Relaxed structures from a DFT study of these cases:
- MoCl5 adsorbed on a full inhibitor layer of methanethiol (bound by MeSH → CH3S* + ½ H2; 6.2 per nm²) on bare TiN(100)
- the reaction MoCl5 → MoCl4* + Cl* at a full inhibitor layer of methanethiol (bound by MeSH → CH3S* + ½ H2; 6.2 per nm²) on bare TiN(100)
- the reaction MoCl5 → MoCl5* (between the inhibitors) at a full inhibitor layer of methanethiol (bound by MeSH → CH3S* + ½ H2; 6.2 per nm²) on bare TiN(100)
- the reaction [CH3S]* + MoCl5 → Cl* + [CH3S]MoCl4 at a full inhibitor layer of methanethiol (bound by MeSH → CH3S* + ½ H2; 6.2 per nm²) on bare TiN(100)
- MoCl5 adsorbed on a full inhibitor layer of methanethiol (bound by MeSH → CH3S* + ½ H2; 6.2 per nm²), less one molecule per cell, on bare TiN(100)
- the reaction MoCl5 → MoCl4* + Cl* at a full inhibitor layer of methanethiol (bound by MeSH → CH3S* + ½ H2; 6.2 per nm²), less one molecule per cell, on bare TiN(100)
- the reaction MoCl5 → MoCl5* (between the inhibitors) at a full inhibitor layer of methanethiol (bound by MeSH → CH3S* + ½ H2; 6.2 per nm²), less one molecule per cell, on bare TiN(100)
- the reaction [CH3S]* + MoCl5 → Cl* + [CH3S]MoCl4* at a full inhibitor layer of methanethiol (bound by MeSH → CH3S* + ½ H2; 6.2 per nm²), less one molecule per cell, on bare TiN(100)

They can include metastable forms and reference structures, such as a clean host or a free molecule. Learned potentials proposed many of the starting structures, and made any amorphous part.

A slab (C10H30N80S10Ti80), relaxed in r2SCAN+rVV10 with the first 80 atoms held:
210
Lattice="13.3585 0 0 0 13.3585 0 0 0 25" pbc="T T F"
N 0 0 6
N 6.679 0 6
Ti 4.676 0.668 6
Ti 11.355 0.668 6
N 2.672 1.336 6
N 9.351 1.336 6
Ti 0.668 2.004 6
Ti 7.347 2.004 6
N 5.343 2.672 6
N 12.023 2.672 6
Ti 3.34 3.34 6
Ti 10.019 3.34 6
N 1.336 4.008 6
N 8.015 4.008 6
Ti 6.011 4.676 6
Ti 12.691 4.676 6
N 4.008 5.343 6
N 10.687 5.343 6
Ti 2.004 6.011 6
Ti 8.683 6.011 6
N 0 6.679 6
N 6.679 6.679 6
Ti 4.676 7.347 6
Ti 11.355 7.347 6
N 2.672 8.015 6
N 9.351 8.015 6
Ti 0.668 8.683 6
Ti 7.347 8.683 6
N 5.343 9.351 6
N 12.023 9.351 6
Ti 3.34 10.019 6
Ti 10.019 10.019 6
N 1.336 10.687 6
N 8.015 10.687 6
Ti 6.011 11.355 6
Ti 12.691 11.355 6
N 4.008 12.023 6
N 10.687 12.023 6
Ti 2.004 12.691 6
Ti 8.683 12.691 6
Ti 0 0 8.112
Ti 6.679 0 8.112
N 4.676 0.668 8.112
N 11.355 0.668 8.112
Ti 2.672 1.336 8.112
Ti 9.351 1.336 8.112
N 0.668 2.004 8.112
N 7.347 2.004 8.112
Ti 5.343 2.672 8.112
Ti 12.023 2.672 8.112
N 3.34 3.34 8.112
N 10.019 3.34 8.112
Ti 1.336 4.008 8.112
Ti 8.015 4.008 8.112
N 6.011 4.676 8.112
N 12.691 4.676 8.112
Ti 4.008 5.343 8.112
Ti 10.687 5.343 8.112
N 2.004 6.011 8.112
N 8.683 6.011 8.112
Ti 0 6.679 8.112
Ti 6.679 6.679 8.112
N 4.676 7.347 8.112
N 11.355 7.347 8.112
Ti 2.672 8.015 8.112
Ti 9.351 8.015 8.112
N 0.668 8.683 8.112
N 7.347 8.683 8.112
Ti 5.343 9.351 8.112
Ti 12.023 9.351 8.112
N 3.34 10.019 8.112
N 10.019 10.019 8.112
Ti 1.336 10.687 8.112
Ti 8.015 10.687 8.112
N 6.011 11.355 8.112
N 12.691 11.355 8.112
Ti 4.008 12.023 8.112
Ti 10.687 12.023 8.112
N 2.004 12.691 8.112
N 8.683 12.691 8.112
N 6.679 0.019 10.243
Ti 11.352 0.609 10.207
Ti 4.632 0.705 10.219
N 9.351 1.336 10.233
Ti 0.711 1.966 10.22
Ti 7.349 2.063 10.207
N 5.347 2.688 10.25
N 12.023 2.652 10.243
Ti 3.345 3.341 10.247
Ti 10.003 3.388 10.2
Ti 6.007 4.68 10.219
Ti 12.682 4.674 10.233
Ti 1.992 6.005 10.236
Ti 8.699 5.959 10.226
N 6.678 6.695 10.246
Ti 11.35 7.297 10.19
Ti 4.628 7.383 10.237
N 9.351 8.015 10.236
Ti 0.715 8.647 10.237
Ti 7.352 8.732 10.191
N 12.023 9.335 10.246
Ti 3.351 10.025 10.236
Ti 10.002 10.072 10.226
Ti 6.02 11.355 10.232
Ti 12.695 11.351 10.22
Ti 8.699 12.643 10.2
Ti 1.998 12.689 10.248
N 2.671 1.336 10.286
N 1.333 3.993 10.268
N 8.009 4.02 10.286
N 10.688 5.335 10.285
N 4.002 5.356 10.267
N 13.352 6.665 10.255
N 2.672 8.015 10.291
N 5.349 9.365 10.255
N 1.341 10.674 10.267
N 8.014 10.695 10.283
N 4.01 12.037 10.269
N 10.693 12.011 10.288
N 13.355 13.342 10.25
Ti 6.684 0.014 12.204
Ti 9.351 1.338 12.192
Ti 12.017 2.656 12.203
Ti 6.675 6.685 12.21
N 11.307 7.364 12.222
Ti 9.351 8.015 12.201
N 7.395 8.665 12.223
Ti 12.026 9.345 12.209
N 4.716 0.728 12.262
N 11.306 0.688 12.289
N 0.625 1.943 12.265
N 7.394 1.988 12.29
Ti 5.362 2.726 12.347
N 10.038 3.295 12.258
N 3.386 3.356 12.338
N 12.686 4.595 12.325
N 6.002 4.758 12.274
N 1.938 5.987 12.287
Ti 13.326 6.636 12.349
N 4.712 7.403 12.32
N 0.631 8.627 12.32
Ti 5.375 9.396 12.349
N 3.405 10.044 12.287
N 12.7 11.271 12.277
N 6.016 11.435 12.324
N 1.957 12.674 12.339
N 8.663 12.736 12.258
Ti 13.34 13.301 12.348
Ti 1.357 3.933 12.367
Ti 3.96 5.405 12.371
N 8.664 6.05 12.353
N 10.038 9.979 12.351
Ti 1.384 10.622 12.371
Ti 3.983 12.098 12.368
Ti 8.008 3.997 12.643
Ti 10.691 5.343 12.641
Ti 8.012 10.685 12.641
Ti 10.696 12.035 12.635
Ti 2.672 1.337 12.702
Ti 2.673 8.014 12.689
S 12.029 6.488 14.538
S 6.666 9.545 14.539
S 3.763 0.046 14.591
S 1.588 2.63 14.589
S 6.336 3.441 14.568
S 9.538 4.295 14.612
S 3.124 6.353 14.58
S 2.223 9.673 14.58
S 9.162 11.732 14.606
S 12.368 12.607 14.575
H 7.471 1.321 14.875
H 12.225 1.61 15.127
H 8.44 6.39 15.129
H 5.28 7.314 15.136
H 0.077 8.693 15.143
H 13.054 4.412 15.243
H 10.366 9.701 15.152
H 5.748 11.668 15.25
H 3.699 3.583 15.295
H 1.66 12.43 15.292
H 10.664 0.767 15.382
C 11.748 0.696 15.485
C 6.957 2.035 15.526
C 12.704 5.315 15.742
C 8.869 5.571 15.712
C 4.446 6.89 15.694
C 0.907 9.13 15.698
C 9.821 10.461 15.717
C 5.992 10.724 15.738
C 2.811 3.201 15.796
C 2.538 12.831 15.795
H 6.117 1.532 16.005
H 0.189 5.786 16.249
H 8.994 9.984 16.243
H 5.081 10.303 16.165
H 7.665 2.388 16.276
H 8.088 5.13 16.331
H 4.79 6.024 16.262
H 9.671 5.964 16.336
H 0.554 9.996 16.261
H 2.237 0.314 16.419
H 3.091 2.363 16.435
H 2.365 3.995 16.396
H 4.059 7.652 16.372
H 1.302 8.377 16.381
H 10.5 10.933 16.426
H 2.99 12.052 16.409
H 11.996 0.582 16.541
H 11.934 5.053 16.468
H 6.726 10.901 16.525

A slab (C10H30N80S10Ti80), relaxed in r2SCAN+rVV10 with the first 80 atoms held:
210
Lattice="13.3585 0 0 0 13.3585 0 0 0 25" pbc="T T F"
N 0 0 6
N 6.679 0 6
Ti 4.676 0.668 6
Ti 11.355 0.668 6
N 2.672 1.336 6
N 9.351 1.336 6
Ti 0.668 2.004 6
Ti 7.347 2.004 6
N 5.343 2.672 6
N 12.023 2.672 6
Ti 3.34 3.34 6
Ti 10.019 3.34 6
N 1.336 4.008 6
N 8.015 4.008 6
Ti 6.011 4.676 6
Ti 12.691 4.676 6
N 4.008 5.343 6
N 10.687 5.343 6
Ti 2.004 6.011 6
Ti 8.683 6.011 6
N 0 6.679 6
N 6.679 6.679 6
Ti 4.676 7.347 6
Ti 11.355 7.347 6
N 2.672 8.015 6
N 9.351 8.015 6
Ti 0.668 8.683 6
Ti 7.347 8.683 6
N 5.343 9.351 6
N 12.023 9.351 6
Ti 3.34 10.019 6
Ti 10.019 10.019 6
N 1.336 10.687 6
N 8.015 10.687 6
Ti 6.011 11.355 6
Ti 12.691 11.355 6
N 4.008 12.023 6
N 10.687 12.023 6
Ti 2.004 12.691 6
Ti 8.683 12.691 6
Ti 0 0 8.112
Ti 6.679 0 8.112
N 4.676 0.668 8.112
N 11.355 0.668 8.112
Ti 2.672 1.336 8.112
Ti 9.351 1.336 8.112
N 0.668 2.004 8.112
N 7.347 2.004 8.112
Ti 5.343 2.672 8.112
Ti 12.023 2.672 8.112
N 3.34 3.34 8.112
N 10.019 3.34 8.112
Ti 1.336 4.008 8.112
Ti 8.015 4.008 8.112
N 6.011 4.676 8.112
N 12.691 4.676 8.112
Ti 4.008 5.343 8.112
Ti 10.687 5.343 8.112
N 2.004 6.011 8.112
N 8.683 6.011 8.112
Ti 0 6.679 8.112
Ti 6.679 6.679 8.112
N 4.676 7.347 8.112
N 11.355 7.347 8.112
Ti 2.672 8.015 8.112
Ti 9.351 8.015 8.112
N 0.668 8.683 8.112
N 7.347 8.683 8.112
Ti 5.343 9.351 8.112
Ti 12.023 9.351 8.112
N 3.34 10.019 8.112
N 10.019 10.019 8.112
Ti 1.336 10.687 8.112
Ti 8.015 10.687 8.112
N 6.011 11.355 8.112
N 12.691 11.355 8.112
Ti 4.008 12.023 8.112
Ti 10.687 12.023 8.112
N 2.004 12.691 8.112
N 8.683 12.691 8.112
N 6.679 0.019 10.243
Ti 11.352 0.609 10.207
Ti 4.633 0.706 10.218
N 9.351 1.336 10.234
Ti 0.711 1.965 10.218
Ti 7.35 2.062 10.207
N 12.024 2.652 10.243
Ti 3.346 3.341 10.247
Ti 10.003 3.388 10.202
Ti 6.008 4.68 10.219
Ti 12.683 4.674 10.233
Ti 1.991 6.005 10.237
Ti 8.699 5.959 10.226
N 6.679 6.695 10.245
Ti 11.35 7.298 10.191
Ti 4.629 7.383 10.237
N 9.351 8.015 10.236
Ti 0.715 8.647 10.237
Ti 7.352 8.732 10.191
N 12.024 9.335 10.246
Ti 3.353 10.025 10.237
Ti 10.003 10.071 10.226
Ti 6.02 11.356 10.233
Ti 12.695 11.35 10.219
Ti 8.7 12.643 10.202
Ti 1.998 12.689 10.247
N 2.672 1.336 10.287
N 5.348 2.689 10.25
N 1.334 3.993 10.269
N 8.009 4.019 10.287
N 10.688 5.335 10.285
N 4.002 5.357 10.268
N 13.352 6.665 10.256
N 2.672 8.015 10.293
N 5.35 9.365 10.256
N 1.342 10.674 10.267
N 8.014 10.696 10.285
N 4.01 12.038 10.269
N 10.693 12.011 10.287
N 13.355 13.341 10.25
Ti 6.684 0.015 12.204
Ti 9.352 1.336 12.192
Ti 12.019 2.657 12.204
Ti 6.676 6.686 12.208
N 11.307 7.365 12.223
Ti 9.351 8.016 12.199
N 7.395 8.665 12.223
Ti 12.027 9.344 12.209
N 4.717 0.729 12.262
N 11.308 0.685 12.289
N 0.627 1.943 12.262
N 7.395 1.987 12.29
Ti 5.362 2.725 12.347
N 10.039 3.294 12.259
N 3.386 3.356 12.338
N 12.687 4.595 12.324
N 6.002 4.758 12.274
N 1.937 5.986 12.287
N 4.714 7.403 12.319
N 0.63 8.627 12.319
N 3.406 10.044 12.287
N 12.7 11.272 12.273
N 6.016 11.436 12.325
N 1.957 12.675 12.338
N 8.663 12.736 12.259
Ti 13.339 13.305 12.347
Ti 1.358 3.933 12.367
Ti 3.962 5.405 12.371
N 8.664 6.051 12.351
Ti 13.326 6.635 12.351
Ti 5.376 9.394 12.351
N 10.038 9.98 12.351
Ti 1.383 10.626 12.371
Ti 3.986 12.098 12.367
Ti 8.006 3.996 12.643
Ti 10.69 5.344 12.639
Ti 8.01 10.687 12.64
Ti 10.695 12.033 12.642
Ti 2.671 1.336 12.7
Ti 2.672 8.015 12.686
S 12.033 6.482 14.539
S 6.67 9.547 14.539
S 3.76 0.047 14.59
S 1.582 2.625 14.589
S 6.336 3.439 14.567
S 9.535 4.3 14.611
S 3.13 6.358 14.579
S 2.21 9.672 14.579
S 9.166 11.73 14.611
S 12.365 12.591 14.567
H 7.451 1.308 14.873
H 11.251 1.364 14.874
H 8.449 6.402 15.122
H 5.324 7.24 15.124
H 0.017 8.788 15.123
H 10.245 9.624 15.122
H 12.995 4.375 15.241
H 5.675 11.64 15.239
H 3.691 3.587 15.289
H 1.651 12.444 15.29
C 11.744 0.637 15.527
C 6.957 2.034 15.526
C 12.705 5.301 15.737
C 8.867 5.58 15.707
C 4.455 6.899 15.687
C 0.884 9.134 15.686
C 9.834 10.45 15.707
C 5.999 10.727 15.739
C 2.807 3.2 15.793
C 2.536 12.83 15.793
H 12.582 1.125 16.025
H 6.119 1.546 16.024
H 0.228 5.742 16.203
H 5.139 10.27 16.231
H 11.018 0.286 16.26
H 7.682 2.385 16.261
H 8.078 5.143 16.319
H 9.667 5.966 16.338
H 4.739 6.057 16.319
H 4.096 7.725 16.302
H 1.243 8.311 16.307
H 0.596 9.978 16.315
H 9.035 10.069 16.343
H 10.628 10.885 16.314
H 2.248 0.309 16.43
H 3.095 2.362 16.429
H 2.36 3.99 16.396
H 2.982 12.039 16.395
H 11.952 5.085 16.496
H 6.764 10.97 16.477

A slab (C10Cl5H30MoN80S10Ti80, net moment 2.7 μB), relaxed in r2SCAN+rVV10 with the first 80 atoms held:
216
Lattice="13.3585 0 0 0 13.3585 0 0 0 27.5" pbc="T T F"
N 0 0 6
N 6.679 0 6
Ti 4.676 0.668 6
Ti 11.355 0.668 6
N 2.672 1.336 6
N 9.351 1.336 6
Ti 0.668 2.004 6
Ti 7.347 2.004 6
N 5.343 2.672 6
N 12.023 2.672 6
Ti 3.34 3.34 6
Ti 10.019 3.34 6
N 1.336 4.008 6
N 8.015 4.008 6
Ti 6.011 4.676 6
Ti 12.691 4.676 6
N 4.008 5.343 6
N 10.687 5.343 6
Ti 2.004 6.011 6
Ti 8.683 6.011 6
N 0 6.679 6
N 6.679 6.679 6
Ti 4.676 7.347 6
Ti 11.355 7.347 6
N 2.672 8.015 6
N 9.351 8.015 6
Ti 0.668 8.683 6
Ti 7.347 8.683 6
N 5.343 9.351 6
N 12.023 9.351 6
Ti 3.34 10.019 6
Ti 10.019 10.019 6
N 1.336 10.687 6
N 8.015 10.687 6
Ti 6.011 11.355 6
Ti 12.691 11.355 6
N 4.008 12.023 6
N 10.687 12.023 6
Ti 2.004 12.691 6
Ti 8.683 12.691 6
Ti 0 0 8.112
Ti 6.679 0 8.112
N 4.676 0.668 8.112
N 11.355 0.668 8.112
Ti 2.672 1.336 8.112
Ti 9.351 1.336 8.112
N 0.668 2.004 8.112
N 7.347 2.004 8.112
Ti 5.343 2.672 8.112
Ti 12.023 2.672 8.112
N 3.34 3.34 8.112
N 10.019 3.34 8.112
Ti 1.336 4.008 8.112
Ti 8.015 4.008 8.112
N 6.011 4.676 8.112
N 12.691 4.676 8.112
Ti 4.008 5.343 8.112
Ti 10.687 5.343 8.112
N 2.004 6.011 8.112
N 8.683 6.011 8.112
Ti 0 6.679 8.112
Ti 6.679 6.679 8.112
N 4.676 7.347 8.112
N 11.355 7.347 8.112
Ti 2.672 8.015 8.112
Ti 9.351 8.015 8.112
N 0.668 8.683 8.112
N 7.347 8.683 8.112
Ti 5.343 9.351 8.112
Ti 12.023 9.351 8.112
N 3.34 10.019 8.112
N 10.019 10.019 8.112
Ti 1.336 10.687 8.112
Ti 8.015 10.687 8.112
N 6.011 11.355 8.112
N 12.691 11.355 8.112
Ti 4.008 12.023 8.112
Ti 10.687 12.023 8.112
N 2.004 12.691 8.112
N 8.683 12.691 8.112
N 6.677 0.017 10.233
Ti 11.356 0.611 10.192
Ti 4.631 0.702 10.214
N 9.353 1.336 10.222
Ti 0.716 1.964 10.214
Ti 7.347 2.061 10.198
N 12.027 2.654 10.235
Ti 3.349 3.342 10.246
Ti 9.995 3.4 10.184
Ti 6.025 4.704 10.236
Ti 12.691 4.679 10.222
Ti 2 6.015 10.215
Ti 11.313 7.306 10.223
Ti 0.706 8.642 10.234
Ti 7.371 8.694 10.247
Ti 3.343 10.021 10.242
Ti 9.993 10.048 10.244
Ti 6.024 11.347 10.238
Ti 12.694 11.345 10.218
Ti 8.705 12.639 10.185
Ti 2.003 12.688 10.239
N -0.001 13.34 10.243
N 2.675 1.337 10.282
N 5.35 2.695 10.251
N 1.336 3.991 10.265
N 8.008 4.025 10.277
N 10.685 5.341 10.279
N 4.007 5.357 10.278
Ti 8.684 5.99 10.259
N 6.676 6.7 10.276
N 13.342 6.667 10.256
Ti 4.647 7.384 10.258
N 2.673 8.02 10.27
N 9.346 8.015 10.279
N 12.018 9.33 10.258
N 5.356 9.363 10.268
N 1.339 10.671 10.266
N 8.015 10.685 10.287
N 4.012 12.034 10.269
N 10.697 12.005 10.274
Ti 6.682 0.014 12.191
Ti 9.353 1.33 12.182
Ti 12.015 2.655 12.193
N 10.034 3.301 12.183
N 1.946 5.992 12.221
Ti 12.015 9.342 12.224
N 8.666 12.731 12.193
N 4.723 0.729 12.26
N 11.311 0.689 12.271
N 0.628 1.944 12.259
N 7.408 1.982 12.261
N 3.393 3.358 12.332
N 12.689 4.581 12.295
N 6.004 4.737 12.275
N 8.679 5.999 12.347
N 4.654 7.41 12.307
N 11.314 7.353 12.257
N 0.636 8.617 12.313
N 7.376 8.691 12.289
N 3.399 10.047 12.292
N 12.702 11.272 12.271
N 6.022 11.439 12.316
N 1.957 12.672 12.323
Ti 13.354 13.307 12.337
Ti 5.369 2.725 12.354
Ti 1.361 3.929 12.368
Ti 3.951 5.419 12.372
Ti 13.331 6.623 12.365
Ti 6.663 6.676 12.384
Ti 9.33 8.012 12.41
Ti 5.381 9.415 12.353
N 10.042 10.02 12.355
Ti 1.384 10.629 12.376
Ti 3.981 12.1 12.369
Ti 10.732 12.066 12.648
Ti 2.673 1.341 12.697
Ti 8.033 3.97 12.68
Ti 10.704 5.315 12.682
Ti 2.643 8.019 12.742
Ti 8.064 10.738 12.655
S 9.744 3.918 14.55
S 12.116 6.346 14.547
S 9.201 12.132 14.538
S 12.444 12.611 14.546
S 3.715 0.064 14.571
S 1.627 2.629 14.571
S 6.386 3.331 14.567
S 2.748 6.31 14.558
S 2.19 9.697 14.584
S 6.649 9.939 14.698
H 7.501 1.181 14.797
Cl 6.36 6.616 14.768
Cl 9.332 8.031 14.89
H 6.146 12.267 14.959
H 0.043 8.701 15.123
H 12.879 4.153 15.241
H 10.902 0.977 15.275
H 12.601 1.542 15.295
H 3.706 3.664 15.258
H 1.629 12.435 15.299
C 11.932 0.707 15.51
C 6.967 1.871 15.458
C 6.116 11.401 15.614
C 12.8 5.136 15.701
C 0.835 9.206 15.678
C 2.859 3.205 15.763
H 10.3 10.412 15.842
C 2.501 12.862 15.79
H 6.106 1.361 15.89
H 0.437 5.468 15.998
H 5.104 11.235 15.974
C 9.841 11.377 16.039
C 9.328 4.688 16.126
H 3.896 7.738 16.14
H 8.248 4.744 16.227
H 9.733 5.696 16.179
C 3.478 6.738 16.153
H 0.436 10.104 16.15
H 7.647 2.185 16.25
H 3.21 2.353 16.346
H 2.191 0.358 16.393
H 2.389 3.933 16.424
H 4.263 6.03 16.413
H 1.217 8.53 16.442
H 2.967 12.109 16.426
Mo 7.269 8.202 16.472
H 6.783 11.543 16.462
H 10.567 12.053 16.485
H 12.01 0.473 16.572
H 12.148 5.088 16.572
H 9.015 11.233 16.728
H 9.74 4.074 16.928
H 2.685 6.688 16.902
Cl 5.366 9.021 17.574
Cl 7.21 6.318 17.885
Cl 8.642 9.246 18.034

A slab (C10Cl5H30MoN80S10Ti80, net moment 2.5 μB), relaxed in r2SCAN+rVV10 with the first 80 atoms held:
216
Lattice="13.3585 0 0 0 13.3585 0 0 0 27.5" pbc="T T F"
N 0 0 6
N 6.679 0 6
Ti 4.676 0.668 6
Ti 11.355 0.668 6
N 2.672 1.336 6
N 9.351 1.336 6
Ti 0.668 2.004 6
Ti 7.347 2.004 6
N 5.343 2.672 6
N 12.023 2.672 6
Ti 3.34 3.34 6
Ti 10.019 3.34 6
N 1.336 4.008 6
N 8.015 4.008 6
Ti 6.011 4.676 6
Ti 12.691 4.676 6
N 4.008 5.343 6
N 10.687 5.343 6
Ti 2.004 6.011 6
Ti 8.683 6.011 6
N 0 6.679 6
N 6.679 6.679 6
Ti 4.676 7.347 6
Ti 11.355 7.347 6
N 2.672 8.015 6
N 9.351 8.015 6
Ti 0.668 8.683 6
Ti 7.347 8.683 6
N 5.343 9.351 6
N 12.023 9.351 6
Ti 3.34 10.019 6
Ti 10.019 10.019 6
N 1.336 10.687 6
N 8.015 10.687 6
Ti 6.011 11.355 6
Ti 12.691 11.355 6
N 4.008 12.023 6
N 10.687 12.023 6
Ti 2.004 12.691 6
Ti 8.683 12.691 6
Ti 0 0 8.112
Ti 6.679 0 8.112
N 4.676 0.668 8.112
N 11.355 0.668 8.112
Ti 2.672 1.336 8.112
Ti 9.351 1.336 8.112
N 0.668 2.004 8.112
N 7.347 2.004 8.112
Ti 5.343 2.672 8.112
Ti 12.023 2.672 8.112
N 3.34 3.34 8.112
N 10.019 3.34 8.112
Ti 1.336 4.008 8.112
Ti 8.015 4.008 8.112
N 6.011 4.676 8.112
N 12.691 4.676 8.112
Ti 4.008 5.343 8.112
Ti 10.687 5.343 8.112
N 2.004 6.011 8.112
N 8.683 6.011 8.112
Ti 0 6.679 8.112
Ti 6.679 6.679 8.112
N 4.676 7.347 8.112
N 11.355 7.347 8.112
Ti 2.672 8.015 8.112
Ti 9.351 8.015 8.112
N 0.668 8.683 8.112
N 7.347 8.683 8.112
Ti 5.343 9.351 8.112
Ti 12.023 9.351 8.112
N 3.34 10.019 8.112
N 10.019 10.019 8.112
Ti 1.336 10.687 8.112
Ti 8.015 10.687 8.112
N 6.011 11.355 8.112
N 12.691 11.355 8.112
Ti 4.008 12.023 8.112
Ti 10.687 12.023 8.112
N 2.004 12.691 8.112
N 8.683 12.691 8.112
N 6.678 0.011 10.241
Ti 11.356 0.613 10.191
Ti 4.636 0.698 10.217
N 9.353 1.343 10.22
Ti 0.714 1.963 10.217
Ti 7.342 2.056 10.202
N 12.023 2.655 10.239
Ti 3.348 3.336 10.247
Ti 9.991 3.401 10.196
Ti 6.03 4.703 10.24
Ti 12.688 4.676 10.222
Ti 1.998 6.011 10.219
Ti 11.312 7.301 10.212
Ti 0.707 8.642 10.232
Ti 7.364 8.68 10.24
N 12.027 9.331 10.244
Ti 3.345 10.019 10.244
Ti 10.013 10.046 10.225
Ti 12.688 11.356 10.218
Ti 2.004 12.689 10.244
Ti 8.718 12.66 10.185
N -0.001 13.343 10.244
N 2.674 1.333 10.285
N 5.349 2.693 10.252
N 1.336 3.989 10.263
N 8.008 4.025 10.277
N 10.683 5.337 10.276
N 4.009 5.357 10.282
Ti 8.688 5.993 10.257
N 6.675 6.697 10.278
N 13.342 6.666 10.256
Ti 4.652 7.394 10.271
N 2.674 8.018 10.283
N 9.346 8.017 10.261
N 5.355 9.362 10.274
N 1.337 10.673 10.268
N 8.013 10.689 10.271
Ti 6.004 11.34 10.259
N 4.009 12.032 10.274
N 10.699 12.01 10.252
Ti 6.681 0 12.208
Ti 9.349 1.329 12.181
Ti 12.016 2.659 12.195
N 10.031 3.306 12.227
N 1.939 5.979 12.226
N 11.316 7.35 12.234
Ti 12.011 9.348 12.209
N 8.688 12.739 12.21
N 4.724 0.723 12.266
N 11.306 0.678 12.271
N 0.624 1.944 12.261
N 7.408 1.985 12.259
N 3.39 3.353 12.332
N 12.684 4.579 12.295
N 6.007 4.729 12.28
N 8.69 6.018 12.332
N 4.67 7.396 12.33
N 0.626 8.614 12.301
N 7.379 8.703 12.291
N 3.385 10.043 12.288
N 10.066 10.042 12.276
N 12.692 11.281 12.284
N 1.949 12.672 12.329
Ti 13.336 13.306 12.342
Ti 5.364 2.713 12.356
Ti 1.362 3.922 12.366
Ti 3.961 5.418 12.36
Ti 13.322 6.613 12.367
Ti 6.674 6.693 12.383
Ti 5.378 9.418 12.433
Ti 1.371 10.648 12.376
Ti 8.086 10.723 12.366
N 6.029 11.412 12.383
Ti 3.992 12.088 12.382
Ti 9.347 8.021 12.466
Ti 2.672 1.333 12.702
Ti 8.008 3.969 12.71
Ti 10.685 5.321 12.696
Ti 2.621 8.036 12.704
Ti 10.707 12.061 12.719
S 2.728 6.369 14.539
S 3.71 0.051 14.579
S 1.617 2.632 14.577
S 6.355 3.249 14.582
S 9.631 4.057 14.616
S 12.109 6.335 14.551
S 2.086 9.722 14.579
S 9.125 11.913 14.584
S 12.376 12.637 14.573
H 7.505 1.105 14.723
Cl 9.444 8.251 14.703
Cl 6.574 6.47 14.803
H 11.289 1.43 14.857
H 13.208 8.848 14.958
S 5.83 9.542 14.957
H 6.095 11.925 15.026
H 3.69 3.698 15.248
H 12.757 4.1 15.238
H 1.572 12.513 15.274
C 6.962 1.763 15.41
C 11.811 0.722 15.508
C 0.645 9.271 15.574
C 12.777 5.094 15.682
H 6.113 1.222 15.829
C 2.855 3.222 15.759
C 5.882 11.156 15.763
C 2.467 12.872 15.779
H 12.679 1.213 15.946
H 0.449 5.357 15.918
H 3.947 7.93 15.855
H 10.662 10.539 15.873
H 9.282 6.002 16.024
C 9.172 4.926 16.141
C 3.489 6.948 16.063
H 0.283 10.171 16.073
C 9.772 11.126 16.083
H 7.645 2.057 16.208
H 11.125 0.407 16.292
H 3.23 2.374 16.332
H 0.931 8.53 16.321
H 4.931 11.344 16.255
H 2.208 0.363 16.412
H 2.382 3.937 16.432
H 8.135 4.696 16.386
H 4.176 6.183 16.434
H 2.883 12.07 16.389
H 9.006 10.471 16.492
H 6.672 11.119 16.513
H 12.172 5.105 16.588
H 2.731 7.119 16.827
Mo 5.949 7.867 16.774
H 10.005 11.911 16.803
H 9.826 4.562 16.933
Cl 7.963 8.537 17.643
Cl 5.962 5.913 18.112
Cl 4.653 9.188 18.188
